Relaxed crystal structures

Fe3CrO6 (P-1), relaxed in r2SCAN+U:
{"group": "P-1", "cell": {"a": 7.396, "b": 5.039, "c": 5.414, "alpha": 89.96, "beta": 95.63, "gamma": 89.99}, "sites": [["Cr", "2i", 0.0967, 0.2506, 0.0567], ["Fe", "2i", 0.107, 0.7498, 0.5348], ["Fe", "2i", 0.6031, 0.749, 0.5426], ["Fe", "2i", 0.6073, 0.2503, 0.0359], ["O", "2i", 0.1525, 0.1013, 0.4001], ["O", "2i", -0.0004, 0.5544, 0.2433], ["O", "2i", 0.8519, 0.0928, 0.0947], ["O", "2i", 0.6558, 0.5986, 0.902], ["O", "2i", 0.4988, 0.0555, 0.7492], ["O", "2i", 0.3468, 0.5975, 0.5977]]}
